Relaxed structures from a DFT study of Zr on Al's site next to a vacancy of N in AlN (P63mc)

They can include metastable forms and reference structures, such as a clean host or a free molecule. Learned potentials proposed many of the starting structures, and made any amorphous part.

A periodic cell (Al149N149Zr, charge +1, net moment 1 μB), relaxed in DD-r2SCAN (23.6% exact exchange):
299
Lattice="15.468 0 0 -7.734 13.3956 0 0 0 14.8518" pbc="T T T"
Al 7.733 4.464 -0.001
Al 6.184 7.144 -0.001
Al 4.638 9.825 -0.001
N -1.537 9.689 1.842
N -3.206 12.58 1.842
N 6.207 1.736 1.897
N -0.002 1.789 1.888
N 3.077 1.809 1.886
N 9.299 1.789 1.887
N 12.381 1.791 1.889
N -1.546 4.463 1.888
N 1.546 4.466 1.888
N 4.645 4.457 1.892
N 7.734 4.457 1.892
N 10.827 4.46 1.889
N -3.104 7.122 1.886
N 0.011 7.12 1.886
N 6.184 7.144 1.89
N 9.277 7.141 1.89
N 3.088 7.154 1.892
N -4.64 9.825 1.885
N 4.632 9.829 1.892
N 7.728 9.823 1.89
N 1.513 9.867 1.897
N -6.212 12.506 1.886
N 3.104 12.518 1.887
N 6.182 12.506 1.889
Zr -1.418 11.685 2.238
Al 1.537 0.898 2.474
Al 4.602 0.943 2.491
Al 7.794 0.922 2.52
Al 10.848 0.906 2.483
Al 13.924 0.896 2.475
Al 0 3.573 2.475
Al 3.086 3.585 2.479
Al 6.193 3.567 2.479
Al 9.287 3.581 2.48
Al 12.378 3.575 2.475
Al -1.548 6.242 2.474
Al 1.553 6.24 2.479
Al 7.729 6.25 2.475
Al 10.819 6.241 2.477
Al 4.64 6.252 2.475
Al -3.121 8.891 2.479
Al 0.024 8.874 2.491
Al 3.091 8.939 2.479
Al 6.183 8.929 2.475
Al 9.272 8.926 2.473
Al -4.689 11.607 2.479
Al 1.601 11.648 2.52
Al 4.65 11.612 2.48
Al 7.72 11.608 2.477
N 1.548 0.894 4.365
N 4.639 0.896 4.37
N 7.745 0.913 4.394
N 10.832 0.897 4.372
N 13.923 0.894 4.366
N 0.001 3.574 4.365
N 3.093 3.574 4.368
N 6.187 3.569 4.365
N 9.284 3.574 4.368
N 12.376 3.575 4.366
N -1.546 6.253 4.365
N 1.547 6.252 4.368
N 4.639 6.251 4.364
N 7.732 6.25 4.365
N 10.826 6.252 4.366
N -3.093 8.93 4.362
N 0.002 8.929 4.37
N 3.09 8.934 4.365
N 6.184 8.931 4.365
N 9.281 8.931 4.363
N -4.642 11.612 4.362
N -1.54 11.614 4.398
N 1.569 11.611 4.394
N 4.643 11.613 4.368
N 7.733 11.61 4.366
Al 0.001 1.789 4.951
Al 3.088 1.791 4.96
Al 6.184 1.792 4.968
Al 9.298 1.799 4.975
Al 12.382 1.792 4.955
Al -1.545 4.466 4.951
Al 1.546 4.466 4.955
Al 4.64 4.467 4.952
Al 7.735 4.466 4.954
Al 10.831 4.469 4.955
Al -3.094 7.141 4.954
Al 0 7.138 4.96
Al 3.094 7.144 4.952
Al 6.186 7.145 4.951
Al 9.279 7.144 4.951
Al -4.642 9.823 4.953
Al -1.55 9.819 4.963
Al 1.55 9.819 4.968
Al 4.641 9.825 4.954
Al 7.732 9.823 4.951
Al -6.191 12.505 4.954
Al -3.1 12.503 4.962
Al 0.012 12.51 4.955
Al 3.113 12.512 4.976
Al 6.191 12.505 4.955
N 0.001 1.787 6.841
N 3.094 1.787 6.846
N 12.377 1.789 6.844
N -1.546 4.467 6.841
N 1.547 4.466 6.843
N 4.641 4.466 6.841
N 7.734 4.465 6.842
N 10.828 4.467 6.843
N -3.094 7.146 6.843
N 0 7.145 6.846
N 3.094 7.146 6.841
N 6.186 7.145 6.841
N 9.279 7.145 6.84
N -4.64 9.825 6.842
N -1.547 9.822 6.849
N 4.639 9.825 6.842
N 7.733 9.823 6.84
N -6.187 12.503 6.843
N -3.096 12.504 6.849
N 6.188 12.504 6.843
N 6.187 1.786 6.853
N 9.286 1.79 6.857
N 1.545 9.824 6.853
N 0.006 12.507 6.85
N 3.098 12.506 6.857
Al 1.545 0.894 7.427
Al 4.638 0.894 7.435
Al 7.737 0.895 7.436
Al 10.834 0.898 7.437
Al 13.923 0.894 7.428
Al 0 3.573 7.426
Al 3.094 3.575 7.428
Al 6.187 3.576 7.43
Al 9.281 3.579 7.432
Al 12.376 3.575 7.428
Al -1.548 6.25 7.427
Al 1.548 6.252 7.428
Al 4.64 6.252 7.427
Al 7.732 6.253 7.426
Al 10.826 6.253 7.426
Al -3.095 8.93 7.431
Al -0.001 8.929 7.435
Al 3.096 8.929 7.43
Al 6.187 8.93 7.426
Al 9.278 8.93 7.424
Al -4.643 11.61 7.431
Al -1.544 11.612 7.427
Al 1.549 11.613 7.436
Al 4.646 11.608 7.433
Al 7.733 11.609 7.426
N 1.545 0.894 9.316
N 4.638 0.892 9.326
N 7.734 0.892 9.33
N 10.83 0.896 9.323
N 13.921 0.894 9.317
N -0.001 3.573 9.316
N 3.094 3.574 9.317
N 6.186 3.575 9.319
N 9.279 3.575 9.32
N 12.374 3.573 9.317
N -1.548 6.25 9.316
N 1.547 6.252 9.317
N 4.639 6.252 9.318
N 7.732 6.251 9.317
N 10.825 6.252 9.316
N -3.095 8.93 9.323
N -0.003 8.931 9.326
N 3.094 8.93 9.319
N 6.185 8.93 9.317
N 9.277 8.929 9.314
N -4.642 11.61 9.323
N -1.548 11.61 9.326
N 1.545 11.612 9.33
N 4.641 11.608 9.321
N 7.732 11.609 9.316
Al -0.001 1.788 9.9
Al 3.088 1.789 9.898
Al 6.185 1.791 9.898
Al 9.285 1.79 9.899
Al 12.378 1.789 9.902
Al -1.547 4.465 9.9
Al 1.546 4.465 9.899
Al 4.639 4.467 9.902
Al 7.732 4.468 9.903
Al 10.828 4.466 9.9
Al -3.096 7.14 9.897
Al -0.001 7.139 9.898
Al 3.094 7.144 9.902
Al 6.186 7.144 9.901
Al 9.278 7.144 9.899
Al -4.647 9.821 9.897
Al -1.55 9.823 9.905
Al 1.549 9.82 9.898
Al 4.641 9.822 9.903
Al 7.731 9.823 9.899
Al -6.193 12.504 9.897
Al -3.097 12.502 9.905
Al -0.004 12.501 9.909
Al 3.098 12.505 9.899
Al 6.188 12.504 9.901
N -0.002 1.787 11.791
N 3.087 1.789 11.788
N 6.185 1.79 11.789
N 9.284 1.788 11.79
N 12.376 1.788 11.793
N -1.548 4.464 11.791
N 1.545 4.465 11.789
N 4.64 4.466 11.794
N 7.732 4.464 11.795
N 10.827 4.464 11.791
N -3.097 7.137 11.787
N -0.002 7.139 11.788
N 3.093 7.145 11.794
N 6.185 7.144 11.794
N 9.277 7.142 11.791
N -4.649 9.819 11.787
N -1.551 9.822 11.809
N 1.548 9.821 11.789
N 4.638 9.823 11.795
N 7.729 9.823 11.791
N -6.196 12.505 11.787
N -3.098 12.501 11.809
N -0.01 12.498 11.82
N 3.096 12.506 11.79
N 6.185 12.504 11.791
Al 1.542 0.894 12.372
Al 4.634 0.906 12.36
Al 7.735 0.909 12.352
Al 10.832 0.896 12.371
Al 13.921 0.894 12.374
Al -0.001 3.572 12.374
Al 3.09 3.576 12.372
Al 6.185 3.576 12.378
Al 9.281 3.576 12.373
Al 12.374 3.573 12.374
Al -1.549 6.248 12.372
Al 1.547 6.248 12.372
Al 10.822 6.248 12.372
Al 4.639 6.251 12.377
Al 7.73 6.251 12.376
Al -3.11 8.918 12.36
Al 0.008 8.92 12.36
Al 3.095 8.928 12.378
Al 6.184 8.929 12.376
Al 9.272 8.926 12.373
Al -4.66 11.603 12.36
Al -1.561 11.602 12.379
Al 1.56 11.604 12.352
Al 4.643 11.609 12.373
Al 7.727 11.608 12.372
N 1.545 0.893 14.265
N 4.634 0.911 14.25
N 7.741 0.908 14.251
N 10.83 0.895 14.264
N 13.921 0.893 14.266
N 0 3.573 14.266
N 3.092 3.577 14.263
N 6.186 3.565 14.275
N 9.28 3.572 14.266
N 12.373 3.573 14.266
N 1.549 6.249 14.263
N 7.729 6.248 14.268
N 10.819 6.245 14.263
N -1.549 6.251 14.265
N 4.638 6.251 14.27
N -3.117 8.912 14.251
N 0.011 8.918 14.25
N 3.086 8.934 14.275
N 6.181 8.929 14.268
N 9.271 8.926 14.266
N -4.669 11.6 14.251
N -1.572 11.596 14.335
N 1.562 11.609 14.251
N 4.639 11.61 14.266
N 7.724 11.607 14.263
Al 0.03 12.521 14.732
Al -0.003 1.789 14.849
Al 3.082 1.799 14.845
Al 6.187 1.781 14.846
Al 9.293 1.795 14.844
Al 12.379 1.79 14.849
Al -1.547 4.463 14.849
Al 1.545 4.465 14.848
Al 10.827 4.463 14.849
Al -3.104 7.126 14.847
Al 0.005 7.129 14.845
Al 9.275 7.14 14.849
Al -1.557 9.749 14.792
Al -4.655 9.816 14.842
Al 1.541 9.827 14.846
Al 7.726 9.822 14.849
Al -6.209 12.504 14.847
Al -3.164 12.533 14.792
Al 3.106 12.51 14.844
Al 6.184 12.504 14.849
Al 4.638 4.465 14.85
Al 3.091 7.144 14.85

A periodic cell (Al149N149Zr, net moment 2 μB), relaxed in DD-r2SCAN (23.6% exact exchange):
299
Lattice="15.468 0 0 -7.734 13.3956 0 0 0 14.8518" pbc="T T T"
Al 0.019 1.795 0.007
Al 3.092 1.792 0.002
Al 6.165 1.795 0.007
Al 9.279 1.763 0.001
Al 12.373 1.763 0.001
Al -1.549 4.455 0.002
Al 1.548 4.47 0.001
Al 4.637 4.47 0.001
Al 7.734 4.455 0.002
Al 10.826 4.451 0.003
Al -3.098 7.135 0
Al -0.01 7.131 0.002
Al 6.194 7.131 0.002
Al 9.282 7.135 0
Al -4.642 9.819 -0.001
Al 1.519 9.798 -0.001
Al 4.665 9.798 -0.001
Al -6.171 12.505 0.003
Al -3.113 12.505 0.003
Al -0.068 12.505 -0.001
Al 6.252 12.505 -0.001
N 0.008 1.79 1.897
N 3.092 1.79 1.894
N 6.176 1.79 1.897
N 9.257 1.801 1.912
N 12.395 1.801 1.912
N -1.545 4.468 1.892
N 1.547 4.469 1.892
N 4.638 4.469 1.892
N 7.73 4.468 1.892
N 10.826 4.463 1.894
N -3.095 7.143 1.891
N -0.002 7.143 1.893
N 3.092 7.15 1.89
N 6.187 7.143 1.893
N 9.28 7.143 1.891
N -4.642 9.823 1.891
N -1.551 9.823 1.891
N 1.541 9.824 1.889
N 4.644 9.824 1.889
N 7.735 9.823 1.891
N -6.184 12.505 1.895
N -3.099 12.505 1.895
N -0.01 12.504 1.892
N 6.195 12.504 1.891
N 3.092 12.505 1.967
Al 1.55 0.895 2.48
Al 4.634 0.895 2.48
Al 7.722 0.896 2.483
Al 10.826 0.915 2.465
Al 13.93 0.896 2.483
Al 0.001 3.575 2.478
Al 3.092 3.575 2.477
Al 6.184 3.575 2.478
Al 9.274 3.58 2.484
Al 12.378 3.58 2.484
Al -1.548 6.252 2.477
Al 1.546 6.254 2.476
Al 4.638 6.254 2.476
Al 7.733 6.252 2.477
Al 10.826 6.25 2.476
Al -3.096 8.928 2.475
Al -0.005 8.929 2.476
Al 3.092 8.936 2.475
Al 6.189 8.929 2.476
Al 9.281 8.928 2.475
Al -4.642 11.608 2.479
Al -1.555 11.608 2.479
Al 1.535 11.607 2.489
Al 4.65 11.607 2.489
Al 7.739 11.608 2.479
N 1.548 0.894 4.37
N 4.637 0.894 4.37
N 7.728 0.893 4.374
N 10.826 0.906 4.37
N 13.924 0.893 4.374
N 0 3.575 4.369
N 3.092 3.574 4.368
N 6.184 3.575 4.369
N 9.278 3.579 4.374
N 12.375 3.579 4.374
N -1.548 6.253 4.367
N 1.546 6.254 4.366
N 4.638 6.254 4.366
N 7.732 6.253 4.367
N 10.826 6.253 4.367
N -3.096 8.93 4.366
N -0.002 8.931 4.368
N 3.092 8.934 4.367
N 6.186 8.931 4.367
N 9.28 8.93 4.366
N -4.642 11.608 4.369
N -1.551 11.609 4.369
N 1.538 11.608 4.377
N 4.647 11.608 4.377
N 7.735 11.609 4.369
Al 3.092 7.147 4.949
Al 3.092 12.51 4.937
Al 0.001 1.788 4.952
Al 3.092 1.789 4.953
Al 6.183 1.788 4.952
Al 9.279 1.789 4.951
Al 12.373 1.789 4.951
Al -1.546 4.468 4.954
Al 1.546 4.468 4.952
Al 4.638 4.468 4.952
Al 7.731 4.468 4.954
Al 10.826 4.468 4.954
Al -3.095 7.145 4.951
Al -0.001 7.145 4.95
Al 6.186 7.145 4.95
Al 9.28 7.145 4.951
Al -4.642 9.822 4.951
Al -1.55 9.823 4.95
Al 1.544 9.824 4.956
Al 4.641 9.824 4.956
Al 7.734 9.823 4.95
Al -6.187 12.504 4.952
Al -3.097 12.504 4.952
Al -0.005 12.503 4.957
Al 6.19 12.503 4.957
N 0.001 1.788 6.842
N 3.092 1.788 6.843
N 6.183 1.788 6.842
N 9.28 1.787 6.845
N 12.373 1.787 6.845
N -1.546 4.466 6.843
N 1.546 4.467 6.842
N 4.638 4.467 6.842
N 7.731 4.466 6.843
N 10.826 4.467 6.843
N -3.095 7.144 6.842
N -0.001 7.144 6.841
N 3.092 7.144 6.84
N 6.186 7.144 6.841
N 9.279 7.144 6.842
N -4.642 9.823 6.841
N -1.55 9.822 6.84
N 1.545 9.824 6.847
N 4.64 9.824 6.847
N 7.734 9.822 6.84
N -6.187 12.504 6.842
N -3.096 12.504 6.842
N -0.003 12.502 6.848
N 3.092 12.503 6.839
N 6.187 12.502 6.848
Al 1.546 0.894 7.426
Al 4.638 0.894 7.426
Al 7.73 0.896 7.422
Al 10.826 0.89 7.426
Al 13.922 0.896 7.422
Al 0 3.574 7.426
Al 3.092 3.574 7.426
Al 6.184 3.574 7.426
Al 9.279 3.574 7.423
Al 12.373 3.574 7.423
Al -1.548 6.252 7.426
Al 1.546 6.252 7.425
Al 4.639 6.252 7.425
Al 7.733 6.252 7.426
Al 10.826 6.252 7.426
Al -3.096 8.929 7.426
Al -0.004 8.929 7.424
Al 3.092 8.929 7.424
Al 6.189 8.929 7.424
Al 9.28 8.929 7.426
Al -4.642 11.609 7.425
Al -1.552 11.608 7.424
Al 1.548 11.612 7.428
Al 4.637 11.612 7.428
Al 7.736 11.608 7.424
N 1.546 0.894 9.316
N 4.638 0.894 9.316
N 7.729 0.896 9.31
N 10.826 0.885 9.326
N 13.923 0.896 9.31
N -0.001 3.573 9.317
N 3.092 3.573 9.317
N 6.185 3.573 9.317
N 9.28 3.574 9.313
N 12.372 3.574 9.313
N -1.55 6.25 9.316
N 7.734 6.25 9.316
N 1.545 6.251 9.316
N 4.639 6.251 9.316
N 10.826 6.251 9.317
N -3.096 8.928 9.317
N -0.006 8.927 9.313
N 3.092 8.927 9.312
N 6.19 8.927 9.313
N 9.281 8.928 9.317
N -4.642 11.608 9.314
N -1.554 11.607 9.312
N 1.547 11.611 9.328
N 4.638 11.611 9.328
N 7.738 11.607 9.312
Al 0 1.788 9.901
Al 3.092 1.787 9.901
Al 6.184 1.788 9.901
Al 9.276 1.788 9.89
Al 12.376 1.788 9.89
Al -1.548 4.464 9.9
Al 1.546 4.466 9.901
Al 4.639 4.466 9.901
Al 7.733 4.464 9.9
Al 10.826 4.465 9.899
Al -3.096 7.143 9.901
Al -0.003 7.141 9.899
Al 3.092 7.142 9.901
Al 6.188 7.141 9.899
Al 9.28 7.143 9.901
Al -4.642 9.823 9.9
Al -1.551 9.822 9.9
Al 1.543 9.814 9.89
Al 4.642 9.814 9.89
Al 7.735 9.822 9.9
Al -6.186 12.503 9.898
Al -3.098 12.503 9.898
Al -0.012 12.507 9.888
Al 3.092 12.499 9.92
Al 6.197 12.507 9.888
N 0.001 1.788 11.791
N 3.092 1.789 11.791
N 6.184 1.788 11.791
N 9.273 1.794 11.778
N 12.38 1.794 11.778
N -1.548 4.463 11.791
N 1.546 4.466 11.792
N 4.639 4.466 11.792
N 7.732 4.463 11.791
N 10.826 4.463 11.791
N -3.096 7.141 11.792
N -0.005 7.137 11.79
N 3.092 7.142 11.792
N 6.189 7.137 11.79
N 9.28 7.141 11.792
N -4.642 9.822 11.791
N -1.551 9.821 11.791
N 1.538 9.804 11.777
N 4.646 9.804 11.777
N 7.735 9.821 11.791
N -6.182 12.505 11.787
N -3.102 12.505 11.787
N -0.025 12.51 11.772
N 6.209 12.51 11.772
N 3.092 12.476 11.851
Al 1.49 11.584 12.338
Al 4.694 11.584 12.338
Al 1.547 0.894 12.376
Al 4.637 0.894 12.376
Al 7.731 0.893 12.38
Al 10.826 0.921 12.372
Al 13.922 0.893 12.38
Al 0 3.571 12.377
Al 3.092 3.573 12.376
Al 6.184 3.571 12.377
Al 9.278 3.573 12.374
Al 12.374 3.573 12.374
Al -1.55 6.246 12.376
Al 7.735 6.246 12.376
Al 10.826 6.247 12.377
Al 1.545 6.25 12.376
Al 4.64 6.25 12.376
Al -3.098 8.926 12.377
Al -0.01 8.919 12.375
Al 3.092 8.929 12.37
Al 6.194 8.919 12.375
Al 9.282 8.926 12.377
Al -4.642 11.609 12.375
Al -1.563 11.609 12.374
Al 7.747 11.609 12.374
N 1.394 11.546 14.214
N 4.79 11.546 14.214
N 1.556 0.894 14.268
N 4.628 0.894 14.268
N 7.691 0.896 14.27
N 13.962 0.896 14.27
N 0.004 3.576 14.269
N 3.092 3.576 14.268
N 6.181 3.576 14.269
N 9.281 3.557 14.266
N 12.371 3.557 14.266
N -1.554 6.239 14.267
N 7.738 6.239 14.267
N 10.826 6.238 14.269
N 1.546 6.254 14.268
N 4.639 6.254 14.268
N -3.101 8.92 14.267
N -0.02 8.906 14.266
N 3.092 8.94 14.265
N 6.204 8.906 14.266
N 9.285 8.92 14.267
N -4.642 11.604 14.266
N -1.591 11.602 14.264
N 7.775 11.602 14.264
Zr 3.092 12.691 14.675
Al -1.559 9.817 14.849
Al 7.743 9.817 14.849
Al 3.092 7.148 14.85

A periodic cell (Al149N149Zr, charge -1, net moment 1 μB), relaxed in DD-r2SCAN (23.6% exact exchange):
299
Lattice="15.468 0 0 -7.734 13.3956 0 0 0 14.8518" pbc="T T T"
Al -0.009 1.803 0.002
Al 6.198 1.798 0.004
Al 9.285 1.784 0.003
Al 12.376 1.785 0.003
Al 7.729 4.45 0.004
Al -1.561 4.486 0.004
Al 1.537 4.474 0
Al 4.636 4.467 0
Al 10.83 4.458 0.01
Al 3.081 7.148 0
Al 9.258 7.089 0.001
Al -3.102 7.236 0.042
Al -0.023 7.157 0.007
Al -1.631 9.784 0.041
Al 1.521 9.825 0.004
Al 4.621 9.823 0.002
Al -3.057 12.549 0.001
Al 0.007 12.504 0.01
Al 3.095 12.501 0.002
N 0 1.786 1.893
N 3.095 1.789 1.891
N 6.192 1.79 1.897
N 9.285 1.783 1.895
N 12.377 1.781 1.894
N 10.822 4.446 1.901
N -1.541 4.453 1.896
N 1.547 4.465 1.893
N 4.64 4.465 1.892
N 7.732 4.459 1.897
N 0.001 7.143 1.902
N 3.093 7.144 1.893
N 6.185 7.141 1.891
N 9.276 7.131 1.896
N 1.56 9.824 1.896
N 4.64 9.823 1.893
N 7.727 9.818 1.886
N -6.186 12.511 1.886
N -3.085 12.513 1.896
N 0.014 12.516 1.901
N 3.099 12.502 1.894
N 6.192 12.5 1.89
N -3.088 7.072 1.961
N -4.655 9.832 1.982
N -1.482 9.855 1.96
Al -3.077 8.92 2.373
Al 1.548 0.895 2.474
Al 4.643 0.897 2.478
Al 7.739 0.897 2.48
Al 10.83 0.891 2.477
Al 13.924 0.89 2.475
Al 0.002 3.569 2.477
Al 3.093 3.573 2.475
Al 6.186 3.573 2.48
Al 9.28 3.565 2.48
Al 12.377 3.57 2.478
Al -1.539 6.234 2.497
Al 7.732 6.247 2.478
Al 10.825 6.233 2.491
Al 1.546 6.252 2.476
Al 4.639 6.251 2.475
Al 0.018 8.932 2.497
Al 3.097 8.93 2.477
Al 6.186 8.928 2.474
Al 9.281 8.927 2.48
Al -4.638 11.61 2.48
Al -1.532 11.62 2.491
Al 1.549 11.608 2.478
Al 4.644 11.608 2.475
Al 7.743 11.604 2.469
N -3.079 8.922 4.344
N 1.547 0.895 4.366
N 4.641 0.9 4.369
N 7.737 0.897 4.372
N 10.829 0.892 4.37
N 13.923 0.891 4.367
N 0.003 3.568 4.369
N 3.094 3.573 4.367
N 6.185 3.573 4.37
N 9.279 3.567 4.372
N 12.376 3.568 4.37
N -1.53 6.238 4.386
N 1.554 6.247 4.368
N 7.728 6.246 4.369
N 10.817 6.24 4.383
N 4.64 6.25 4.367
N 0.02 8.922 4.386
N 3.099 8.929 4.369
N 6.186 8.929 4.366
N 9.269 8.921 4.374
N -4.638 11.624 4.374
N -1.543 11.624 4.383
N 1.552 11.61 4.37
N 4.643 11.609 4.367
N 7.736 11.608 4.364
Al 3.093 1.788 4.949
Al -3.09 7.148 4.924
Al 6.186 7.143 4.949
Al -4.626 9.815 4.906
Al -1.549 9.818 4.924
Al 7.735 9.821 4.95
Al -6.185 12.502 4.95
Al 6.19 12.501 4.948
Al 0.001 1.785 4.95
Al 6.189 1.787 4.952
Al 9.282 1.785 4.955
Al 12.376 1.784 4.952
Al -1.544 4.459 4.956
Al 1.547 4.464 4.952
Al 4.639 4.466 4.952
Al 7.734 4.463 4.952
Al 10.827 4.46 4.954
Al 0.007 7.14 4.957
Al 3.095 7.144 4.952
Al 9.277 7.141 4.952
Al 1.553 9.824 4.956
Al 4.642 9.823 4.95
Al -3.093 12.507 4.952
Al 0.004 12.505 4.954
Al 3.096 12.502 4.952
N -0.002 1.786 6.842
N 3.092 1.789 6.84
N 6.189 1.787 6.843
N 9.282 1.785 6.846
N 12.374 1.784 6.844
N -1.547 4.459 6.845
N 1.546 4.465 6.843
N 4.639 4.466 6.843
N 7.733 4.463 6.843
N 10.827 4.458 6.842
N -3.093 7.143 6.828
N 0.005 7.141 6.843
N 3.094 7.144 6.843
N 6.183 7.143 6.84
N 9.275 7.142 6.842
N -4.643 9.825 6.818
N -1.545 9.824 6.828
N 1.552 9.827 6.845
N 4.639 9.824 6.842
N 7.729 9.825 6.841
N -6.191 12.506 6.841
N -3.095 12.508 6.842
N 0.006 12.506 6.842
N 3.095 12.503 6.844
N 6.185 12.503 6.839
Al 1.546 0.895 7.423
Al 4.64 0.896 7.423
Al 7.735 0.892 7.429
Al 10.828 0.893 7.429
Al 13.921 0.893 7.426
Al -0.001 3.573 7.428
Al 3.092 3.573 7.428
Al 6.186 3.572 7.426
Al 9.281 3.572 7.429
Al 12.374 3.571 7.429
Al 10.83 6.25 7.41
Al -1.548 6.252 7.413
Al 1.546 6.251 7.429
Al 4.639 6.252 7.428
Al 7.731 6.25 7.423
Al -3.098 8.933 7.404
Al -0.001 8.931 7.413
Al 3.092 8.931 7.428
Al 6.185 8.929 7.423
Al 9.284 8.932 7.413
Al -4.64 11.605 7.413
Al -1.545 11.608 7.41
Al 1.547 11.61 7.429
Al 4.64 11.61 7.426
Al 7.732 11.61 7.42
N 1.544 0.901 9.311
N 4.639 0.901 9.31
N 7.734 0.893 9.319
N 10.827 0.893 9.32
N 13.919 0.895 9.317
N -0.002 3.576 9.318
N 3.091 3.575 9.318
N 6.184 3.574 9.316
N 9.28 3.572 9.319
N 12.373 3.573 9.319
N 7.726 6.248 9.31
N 10.826 6.247 9.296
N -1.545 6.252 9.3
N 1.546 6.252 9.319
N 4.636 6.252 9.318
N -3.106 8.938 9.3
N 0.001 8.928 9.3
N 3.089 8.93 9.318
N 6.178 8.928 9.311
N 9.275 8.93 9.309
N -4.643 11.615 9.309
N -1.545 11.613 9.296
N 1.545 11.61 9.319
N 4.638 11.61 9.317
N 7.728 11.613 9.308
Al -0.003 1.791 9.902
Al 3.093 1.788 9.901
Al 6.187 1.787 9.901
Al 9.28 1.787 9.905
Al 12.373 1.789 9.905
Al -1.55 4.473 9.902
Al 1.544 4.468 9.904
Al 4.639 4.466 9.903
Al 7.733 4.464 9.901
Al 10.827 4.471 9.905
Al -3.096 7.146 9.878
Al -0.006 7.148 9.897
Al 3.089 7.145 9.904
Al 6.185 7.144 9.901
Al 9.281 7.135 9.882
Al -4.65 9.829 9.904
Al -1.55 9.824 9.877
Al 1.538 9.822 9.902
Al 4.634 9.823 9.902
Al 7.725 9.825 9.887
Al -6.193 12.509 9.887
Al -3.086 12.507 9.882
Al -0.006 12.5 9.905
Al 3.09 12.502 9.905
Al 6.184 12.504 9.902
N -3.09 7.135 11.747
N -1.537 9.825 11.747
N -0.008 1.797 11.791
N 3.092 1.791 11.792
N 6.191 1.791 11.789
N 9.28 1.786 11.794
N 12.372 1.789 11.795
N -1.551 4.472 11.793
N 1.543 4.469 11.795
N 4.638 4.466 11.793
N 7.731 4.459 11.789
N 10.826 4.471 11.794
N -0.006 7.147 11.788
N 3.088 7.145 11.795
N 6.182 7.143 11.792
N 9.274 7.121 11.763
N 1.539 9.823 11.793
N 4.627 9.824 11.791
N 7.704 9.828 11.771
N -4.696 9.855 11.802
N -6.206 12.526 11.771
N -3.077 12.52 11.763
N -0.006 12.501 11.794
N 3.09 12.503 11.795
N 6.182 12.505 11.792
Al 9.232 8.899 12.333
Al -4.638 11.667 12.333
Al 1.539 0.907 12.377
Al 4.646 0.9 12.375
Al 7.732 0.889 12.379
Al 10.826 0.894 12.379
Al 13.919 0.896 12.377
Al -0.009 3.582 12.379
Al 3.089 3.577 12.379
Al 6.186 3.572 12.378
Al 9.283 3.575 12.379
Al 12.371 3.579 12.38
Al 7.731 6.243 12.375
Al -1.561 6.265 12.38
Al 1.535 6.258 12.38
Al 4.634 6.252 12.379
Al 10.838 6.271 12.391
Al -3.092 8.93 12.386
Al -0.019 8.936 12.379
Al 3.08 8.932 12.379
Al 6.171 8.93 12.377
Al -1.558 11.59 12.391
Al 1.539 11.609 12.38
Al 4.636 11.61 12.377
Al 7.734 11.61 12.368
N 9.139 8.82 14.205
N -4.615 11.787 14.205
N 1.532 0.924 14.266
N 4.657 0.934 14.265
N 7.74 0.898 14.271
N 10.831 0.891 14.27
N 13.921 0.892 14.269
N -0.012 3.587 14.269
N 3.086 3.583 14.269
N 6.182 3.575 14.268
N 9.279 3.564 14.271
N 12.375 3.567 14.271
N 7.707 6.216 14.265
N 10.82 6.226 14.28
N -1.567 6.271 14.271
N 1.532 6.259 14.271
N 4.627 6.252 14.269
N -0.027 8.938 14.271
N 3.074 8.933 14.269
N 6.153 8.927 14.266
N -1.528 11.628 14.28
N 1.551 11.611 14.271
N 4.641 11.609 14.269
N 7.742 11.605 14.262
Zr -4.452 9.714 14.621
Al 3.094 1.795 14.848
Al 6.179 7.14 14.848
Al 7.708 9.809 14.847
Al -6.188 12.532 14.847
Al 6.192 12.5 14.849
